Relaxed structures from a DFT study of the reaction S (adatom) + Si (top layer) → S (top layer) + Si (adatom) (incorporation of an adatom) on clean Si(001)-2×1, strained by +1.5% in its plane

They can include metastable forms and reference structures, such as a clean host or a free molecule. Learned potentials proposed many of the starting structures, and made any amorphous part.

A slab (H32SSi112), relaxed in r2SCAN+rVV10 with the first 64 atoms held:
145
Lattice="15.6054 0 0 0 15.6054 0 0 0 22.5" pbc="T T F"
H 1.951 0.807 6
H 5.852 0.807 6
H 9.753 0.807 6
H 13.655 0.807 6
H 1.951 3.094 6
H 5.852 3.094 6
H 9.753 3.094 6
H 13.655 3.094 6
H 1.951 4.708 6
H 5.852 4.708 6
H 9.753 4.708 6
H 13.655 4.708 6
H 1.951 6.996 6
H 5.852 6.996 6
H 9.753 6.996 6
H 13.655 6.996 6
H 1.951 8.61 6
H 5.852 8.61 6
H 9.753 8.61 6
H 13.655 8.61 6
H 1.951 10.897 6
H 5.852 10.897 6
H 9.753 10.897 6
H 13.655 10.897 6
H 1.951 12.511 6
H 5.852 12.511 6
H 9.753 12.511 6
H 13.655 12.511 6
H 1.951 14.798 6
H 5.852 14.798 6
H 9.753 14.798 6
H 13.655 14.798 6
Si 1.951 1.951 6.955
Si 5.852 1.951 6.955
Si 9.753 1.951 6.955
Si 13.655 1.951 6.955
Si 1.951 5.852 6.955
Si 5.852 5.852 6.955
Si 9.753 5.852 6.955
Si 13.655 5.852 6.955
Si 1.951 9.753 6.955
Si 5.852 9.753 6.955
Si 9.753 9.753 6.955
Si 13.655 9.753 6.955
Si 1.951 13.655 6.955
Si 5.852 13.655 6.955
Si 9.753 13.655 6.955
Si 13.655 13.655 6.955
Si 0 1.951 8.3
Si 3.901 1.951 8.3
Si 7.803 1.951 8.3
Si 11.704 1.951 8.3
Si 0 5.852 8.3
Si 3.901 5.852 8.3
Si 7.803 5.852 8.3
Si 11.704 5.852 8.3
Si 0 9.753 8.3
Si 3.901 9.753 8.3
Si 7.803 9.753 8.3
Si 11.704 9.753 8.3
Si 0 13.655 8.3
Si 3.901 13.655 8.3
Si 7.803 13.655 8.3
Si 11.704 13.655 8.3
Si 7.744 0.001 9.643
Si 11.713 0.002 9.645
Si 15.539 0 9.641
Si 0 3.892 9.629
Si 3.975 3.896 9.632
Si 11.741 3.905 9.647
Si 3.92 7.803 9.628
Si 7.749 7.802 9.639
Si 11.739 7.803 9.629
Si 15.56 7.803 9.634
Si 11.72 11.708 9.637
Si 15.594 11.711 9.628
Si 3.919 -0.001 9.651
Si 7.81 3.915 9.667
Si 3.931 11.697 9.657
Si 7.783 11.696 9.661
Si 9.722 0.012 10.895
Si 1.998 3.86 10.87
Si 1.938 7.768 10.875
Si 9.748 7.809 10.86
Si 1.947 11.66 10.928
Si 9.763 11.672 10.947
Si 1.913 15.58 10.882
Si 13.686 3.868 11.032
Si 9.792 3.968 10.967
Si 13.664 11.772 11.006
Si 5.832 0.001 11.097
Si 13.619 0.01 11.089
Si 5.884 3.902 11.087
Si 5.818 7.807 11.068
Si 13.648 7.813 11.069
Si 5.857 11.708 11.09
Si 2.016 5.811 12.147
Si 1.961 1.92 12.196
Si 9.748 1.971 12.206
Si 1.925 9.669 12.23
Si 9.771 9.68 12.247
Si 1.935 13.634 12.205
Si 9.736 13.661 12.201
Si 9.823 5.965 12.287
Si 13.668 5.803 12.395
Si 13.605 9.849 12.357
Si 5.867 1.955 12.494
Si 13.659 1.959 12.486
Si 5.827 5.866 12.464
Si 5.792 9.749 12.472
Si 5.848 13.654 12.497
Si 13.64 13.669 12.479
Si 0.128 5.765 13.566
Si 0.117 1.818 13.723
Si 7.933 1.895 13.735
Si 3.802 2.038 13.723
Si 11.592 2.057 13.719
Si 3.773 5.782 13.717
Si 7.889 6.043 13.668
Si 7.863 9.602 13.663
Si 3.733 9.806 13.74
Si 11.632 9.827 13.703
Si 15.583 9.797 13.663
Si 3.776 13.557 13.722
Si 11.573 13.577 13.713
Si 7.916 13.738 13.731
Si 0.09 13.793 13.726
Si 11.715 5.876 13.757
Si 2.901 0.002 14.445
Si 10.683 0.017 14.443
Si 1.078 3.819 14.405
Si 1.009 11.772 14.397
Si 8.79 3.989 14.474
Si 8.798 11.656 14.457
Si 0.689 7.652 14.82
Si 3.087 7.785 14.779
Si 12.462 7.908 14.758
S 7.967 7.825 14.949
Si 11.019 3.967 15.006
Si 8.465 0.012 15.13
Si 3.286 3.899 15.128
Si 3.218 11.699 15.12
Si 11.02 11.692 15.052
Si 0.669 0.002 15.155
Si 14.505 8.8 15.715

A slab (H32SSi112), relaxed in r2SCAN+rVV10 with the first 64 atoms held:
145
Lattice="15.6054 0 0 0 15.6054 0 0 0 22.5" pbc="T T F"
H 1.951 0.807 6
H 5.852 0.807 6
H 9.753 0.807 6
H 13.655 0.807 6
H 1.951 3.094 6
H 5.852 3.094 6
H 9.753 3.094 6
H 13.655 3.094 6
H 1.951 4.708 6
H 5.852 4.708 6
H 9.753 4.708 6
H 13.655 4.708 6
H 1.951 6.996 6
H 5.852 6.996 6
H 9.753 6.996 6
H 13.655 6.996 6
H 1.951 8.61 6
H 5.852 8.61 6
H 9.753 8.61 6
H 13.655 8.61 6
H 1.951 10.897 6
H 5.852 10.897 6
H 9.753 10.897 6
H 13.655 10.897 6
H 1.951 12.511 6
H 5.852 12.511 6
H 9.753 12.511 6
H 13.655 12.511 6
H 1.951 14.798 6
H 5.852 14.798 6
H 9.753 14.798 6
H 13.655 14.798 6
Si 1.951 1.951 6.955
Si 5.852 1.951 6.955
Si 9.753 1.951 6.955
Si 13.655 1.951 6.955
Si 1.951 5.852 6.955
Si 5.852 5.852 6.955
Si 9.753 5.852 6.955
Si 13.655 5.852 6.955
Si 1.951 9.753 6.955
Si 5.852 9.753 6.955
Si 9.753 9.753 6.955
Si 13.655 9.753 6.955
Si 1.951 13.655 6.955
Si 5.852 13.655 6.955
Si 9.753 13.655 6.955
Si 13.655 13.655 6.955
Si 0 1.951 8.3
Si 3.901 1.951 8.3
Si 7.803 1.951 8.3
Si 11.704 1.951 8.3
Si 0 5.852 8.3
Si 3.901 5.852 8.3
Si 7.803 5.852 8.3
Si 11.704 5.852 8.3
Si 0 9.753 8.3
Si 3.901 9.753 8.3
Si 7.803 9.753 8.3
Si 11.704 9.753 8.3
Si 0 13.655 8.3
Si 3.901 13.655 8.3
Si 7.803 13.655 8.3
Si 11.704 13.655 8.3
Si 0.001 0.012 9.623
Si 3.961 0.002 9.633
Si 7.784 0.002 9.643
Si 11.753 -0.001 9.64
Si 3.922 3.905 9.648
Si 15.539 3.901 9.643
Si 3.948 7.801 9.627
Si 7.792 7.806 9.646
Si 11.769 7.806 9.636
Si 3.914 11.699 9.641
Si 7.746 11.702 9.647
Si 11.713 11.709 9.646
Si 15.553 11.694 9.623
Si 7.765 3.896 9.663
Si 11.719 3.895 9.656
Si 15.574 7.808 9.656
Si 1.984 0.001 10.877
Si 1.918 3.906 10.879
Si 9.744 3.878 10.944
Si 1.976 7.806 10.88
Si 9.797 7.821 10.881
Si 1.915 11.699 10.877
Si 9.721 11.694 10.908
Si 9.77 15.581 10.897
Si 13.7 0.032 11.037
Si 5.836 3.909 11.098
Si 13.623 3.909 11.104
Si 5.859 7.799 11.059
Si 13.66 7.827 11.113
Si 5.82 11.687 11.081
Si 13.645 11.676 11.05
Si 5.87 15.602 11.08
Si 1.949 1.953 12.182
Si 1.946 5.856 12.187
Si 9.79 5.876 12.185
Si 1.938 9.753 12.195
Si 9.791 9.754 12.208
Si 9.68 13.645 12.217
Si 1.934 13.653 12.178
Si 9.777 1.892 12.253
Si 13.726 13.665 12.343
Si 5.827 1.949 12.478
Si 13.665 1.943 12.492
Si 5.844 5.879 12.487
Si 13.636 5.869 12.498
Si 5.836 9.72 12.47
Si 13.595 9.779 12.532
Si 5.802 13.644 12.46
Si 11.676 13.666 13.479
Si 7.968 5.862 13.631
Si 7.943 9.781 13.612
Si 3.77 1.844 13.718
Si 7.877 2.033 13.725
Si 0.123 2.057 13.713
Si 0.108 5.76 13.71
Si 3.776 5.963 13.722
Si 11.574 6.006 13.749
Si 3.777 9.645 13.719
Si 0.089 9.867 13.714
Si 7.816 13.448 13.725
Si 0.096 13.555 13.7
Si 3.757 13.75 13.702
Si 11.631 1.827 13.792
Si 11.519 9.789 13.82
Si 2.901 3.904 14.44
Si 10.744 3.923 14.439
Si 0.978 7.817 14.443
Si 2.885 11.697 14.436
Si 0.987 15.601 14.431
Si 8.613 15.52 14.456
S 8.438 7.816 14.765
Si 10.71 11.836 14.857
Si 10.927 15.426 14.932
Si 8.512 3.963 14.996
Si 0.671 3.91 15.125
Si 3.206 7.806 15.135
Si 8.338 11.592 15.134
Si 0.652 11.713 15.123
Si 3.216 15.594 15.127
Si 10.846 7.858 15.204
Si 12.067 13.505 15.838

A slab (H32SSi112), relaxed in r2SCAN+rVV10 with the first 64 atoms held:
145
Lattice="15.6054 0 0 0 15.6054 0 0 0 22.5" pbc="T T F"
H 1.951 0.807 6
H 5.852 0.807 6
H 9.753 0.807 6
H 13.655 0.807 6
H 1.951 3.094 6
H 5.852 3.094 6
H 9.753 3.094 6
H 13.655 3.094 6
H 1.951 4.708 6
H 5.852 4.708 6
H 9.753 4.708 6
H 13.655 4.708 6
H 1.951 6.996 6
H 5.852 6.996 6
H 9.753 6.996 6
H 13.655 6.996 6
H 1.951 8.61 6
H 5.852 8.61 6
H 9.753 8.61 6
H 13.655 8.61 6
H 1.951 10.897 6
H 5.852 10.897 6
H 9.753 10.897 6
H 13.655 10.897 6
H 1.951 12.511 6
H 5.852 12.511 6
H 9.753 12.511 6
H 13.655 12.511 6
H 1.951 14.798 6
H 5.852 14.798 6
H 9.753 14.798 6
H 13.655 14.798 6
Si 1.951 1.951 6.955
Si 5.852 1.951 6.955
Si 9.753 1.951 6.955
Si 13.655 1.951 6.955
Si 1.951 5.852 6.955
Si 5.852 5.852 6.955
Si 9.753 5.852 6.955
Si 13.655 5.852 6.955
Si 1.951 9.753 6.955
Si 5.852 9.753 6.955
Si 9.753 9.753 6.955
Si 13.655 9.753 6.955
Si 1.951 13.655 6.955
Si 5.852 13.655 6.955
Si 9.753 13.655 6.955
Si 13.655 13.655 6.955
Si 0 1.951 8.3
Si 3.901 1.951 8.3
Si 7.803 1.951 8.3
Si 11.704 1.951 8.3
Si 0 5.852 8.3
Si 3.901 5.852 8.3
Si 7.803 5.852 8.3
Si 11.704 5.852 8.3
Si 0 9.753 8.3
Si 3.901 9.753 8.3
Si 7.803 9.753 8.3
Si 11.704 9.753 8.3
Si 0 13.655 8.3
Si 3.901 13.655 8.3
Si 7.803 13.655 8.3
Si 11.704 13.655 8.3
Si 7.787 0 9.646
Si 15.585 -0.001 9.648
Si 7.756 3.906 9.649
Si 11.721 3.901 9.648
Si 15.54 3.903 9.641
Si 3.945 7.798 9.621
Si 7.782 7.801 9.635
Si 11.769 7.805 9.63
Si 15.588 7.8 9.638
Si 3.919 11.704 9.647
Si 7.748 11.706 9.641
Si 11.725 11.706 9.641
Si 15.542 11.705 9.638
Si 3.968 15.603 9.644
Si 11.755 15.604 9.648
Si 3.923 3.904 9.651
Si 1.984 -0.001 10.879
Si 9.772 0.002 10.9
Si 1.917 3.9 10.88
Si 9.735 3.917 10.906
Si 1.977 7.8 10.877
Si 9.784 7.816 10.861
Si 1.917 11.703 10.88
Si 9.731 11.718 10.88
Si 5.853 7.785 11.045
Si 13.673 0 11.096
Si 5.841 3.901 11.1
Si 13.625 3.909 11.096
Si 13.682 7.792 11.074
Si 5.835 11.698 11.091
Si 13.628 11.7 11.09
Si 5.887 15.597 11.1
Si 9.76 9.763 12.145
Si 1.951 1.949 12.188
Si 9.757 1.96 12.208
Si 1.947 5.851 12.187
Si 9.788 5.887 12.185
Si 1.939 9.749 12.184
Si 1.953 13.653 12.188
Si 9.773 13.652 12.205
Si 5.808 9.71 12.443
Si 5.858 1.947 12.497
Si 13.651 1.957 12.489
Si 5.845 5.875 12.484
Si 13.632 5.864 12.495
Si 13.644 9.732 12.462
Si 5.864 13.638 12.507
Si 13.645 13.651 12.496
Si 7.969 5.829 13.629
Si 7.907 9.692 13.576
Si 3.785 1.846 13.717
Si 11.59 1.888 13.727
Si 0.115 2.05 13.714
Si 7.922 2.066 13.729
Si 0.105 5.75 13.709
Si 3.779 5.958 13.718
Si 3.768 9.637 13.712
Si 11.554 9.721 13.652
Si 0.099 9.847 13.704
Si 7.95 13.54 13.739
Si 0.115 13.551 13.713
Si 3.786 13.754 13.72
Si 11.566 13.758 13.728
Si 11.572 6.032 13.763
Si 2.905 3.9 14.441
Si 10.728 3.967 14.416
Si 0.985 7.799 14.439
Si 2.903 11.698 14.438
Si 0.997 15.603 14.443
Si 8.827 -0.001 14.487
S 8.42 7.812 14.772
Si 11.062 11.709 14.81
Si 8.46 11.526 14.992
Si 11.051 0.021 15.118
Si 0.675 3.902 15.12
Si 8.501 3.985 15.053
Si 3.212 7.8 15.136
Si 0.672 11.695 15.114
Si 3.227 15.604 15.133
Si 10.783 7.96 15.196
Si 9.992 10.445 16.382

A slab (H32SSi112), relaxed in r2SCAN+rVV10 with the first 64 atoms held:
145
Lattice="15.6054 0 0 0 15.6054 0 0 0 22.5" pbc="T T F"
H 1.951 0.807 6
H 5.852 0.807 6
H 9.753 0.807 6
H 13.655 0.807 6
H 1.951 3.094 6
H 5.852 3.094 6
H 9.753 3.094 6
H 13.655 3.094 6
H 1.951 4.708 6
H 5.852 4.708 6
H 9.753 4.708 6
H 13.655 4.708 6
H 1.951 6.996 6
H 5.852 6.996 6
H 9.753 6.996 6
H 13.655 6.996 6
H 1.951 8.61 6
H 5.852 8.61 6
H 9.753 8.61 6
H 13.655 8.61 6
H 1.951 10.897 6
H 5.852 10.897 6
H 9.753 10.897 6
H 13.655 10.897 6
H 1.951 12.511 6
H 5.852 12.511 6
H 9.753 12.511 6
H 13.655 12.511 6
H 1.951 14.798 6
H 5.852 14.798 6
H 9.753 14.798 6
H 13.655 14.798 6
Si 1.951 1.951 6.955
Si 5.852 1.951 6.955
Si 9.753 1.951 6.955
Si 13.655 1.951 6.955
Si 1.951 5.852 6.955
Si 5.852 5.852 6.955
Si 9.753 5.852 6.955
Si 13.655 5.852 6.955
Si 1.951 9.753 6.955
Si 5.852 9.753 6.955
Si 9.753 9.753 6.955
Si 13.655 9.753 6.955
Si 1.951 13.655 6.955
Si 5.852 13.655 6.955
Si 9.753 13.655 6.955
Si 13.655 13.655 6.955
Si 0 1.951 8.3
Si 3.901 1.951 8.3
Si 7.803 1.951 8.3
Si 11.704 1.951 8.3
Si 0 5.852 8.3
Si 3.901 5.852 8.3
Si 7.803 5.852 8.3
Si 11.704 5.852 8.3
Si 0 9.753 8.3
Si 3.901 9.753 8.3
Si 7.803 9.753 8.3
Si 11.704 9.753 8.3
Si 0 13.655 8.3
Si 3.901 13.655 8.3
Si 7.803 13.655 8.3
Si 11.704 13.655 8.3
Si 3.967 0.002 9.643
Si 7.787 0 9.647
Si 11.755 0.002 9.649
Si 15.585 0 9.647
Si 3.918 3.902 9.647
Si 7.748 3.9 9.64
Si 11.725 3.9 9.641
Si 15.541 3.901 9.639
Si 3.944 7.807 9.621
Si 7.783 7.804 9.636
Si 11.769 7.801 9.63
Si 15.588 7.806 9.638
Si 7.757 11.7 9.649
Si 11.722 11.704 9.648
Si 15.541 11.703 9.641
Si 3.924 11.702 9.65
Si 1.984 0 10.879
Si 9.772 0 10.903
Si 1.916 3.901 10.88
Si 9.73 3.888 10.879
Si 1.977 7.805 10.877
Si 9.785 7.79 10.862
Si 1.919 11.704 10.879
Si 9.735 11.688 10.905
Si 5.852 7.82 11.044
Si 5.887 0.008 11.1
Si 13.674 0 11.097
Si 5.835 3.907 11.091
Si 13.628 3.906 11.091
Si 13.682 7.814 11.075
Si 5.841 11.704 11.1
Si 13.626 11.697 11.096
Si 9.757 5.842 12.145
Si 1.953 1.95 12.188
Si 9.774 1.956 12.207
Si 1.939 5.855 12.183
Si 9.789 9.719 12.185
Si 1.948 9.754 12.188
Si 9.756 13.644 12.208
Si 1.953 13.655 12.186
Si 5.806 5.896 12.442
Si 5.864 1.967 12.504
Si 13.647 1.954 12.496
Si 13.645 5.875 12.463
Si 5.846 9.73 12.483
Si 13.633 9.744 12.495
Si 13.651 13.649 12.491
Si 5.857 13.657 12.497
Si 7.905 5.914 13.576
Si 7.969 9.776 13.628
Si 11.569 1.846 13.73
Si 3.786 1.852 13.72
Si 0.115 2.053 13.714
Si 7.947 2.065 13.74
Si 0.1 5.758 13.705
Si 11.552 5.881 13.651
Si 3.767 5.969 13.712
Si 3.781 9.646 13.72
Si 0.106 9.855 13.709
Si 7.92 13.537 13.728
Si 0.118 13.553 13.713
Si 11.588 13.717 13.727
Si 3.785 13.761 13.716
Si 11.574 9.575 13.764
Si 0.998 0.001 14.442
Si 2.903 3.908 14.437
Si 0.987 7.806 14.439
Si 10.727 11.639 14.414
Si 2.907 11.705 14.44
Si 8.822 0 14.483
Si 11.066 3.894 14.808
S 8.419 7.793 14.773
Si 8.457 4.083 14.998
Si 3.228 0.002 15.133
Si 0.672 3.909 15.117
Si 3.214 7.806 15.139
Si 8.499 11.618 15.054
Si 0.677 11.702 15.122
Si 11.045 15.584 15.117
Si 10.778 7.641 15.196
Si 10 5.183 16.36
